Relaxed crystal structures

La3SnN2 (Pmmn), relaxed in HSE06:
{"group": "Pmmn", "origin": 2, "cell": {"a": 4.112, "b": 12.742, "c": 5.849}, "sites": [["La", "2a", 0.25, 0.25, 0.2088], ["La", "4e", 0.25, 0.024, 0.7622], ["Sn", "2b", 0.25, 0.75, 0.3371], ["N", "4e", 0.25, 0.0642, 0.1496]]}

La3SnN2 (C2/m), relaxed in HSE06:
{"group": "C2/m", "cell": {"a": 15.213, "b": 3.739, "c": 11.333, "beta": 98.43}, "sites": [["La", "4i", 0.5075, 0, 0.7617], ["La", "4i", 0.8841, 0, 0.4598], ["La", "4i", 0.2347, 0, 0.8159], ["Sn", "4i", 0.0962, 0, 0.0254], ["N", "4i", 0.6616, 0, 0.7109], ["N", "4i", -0.012, 0, 0.6292]]}
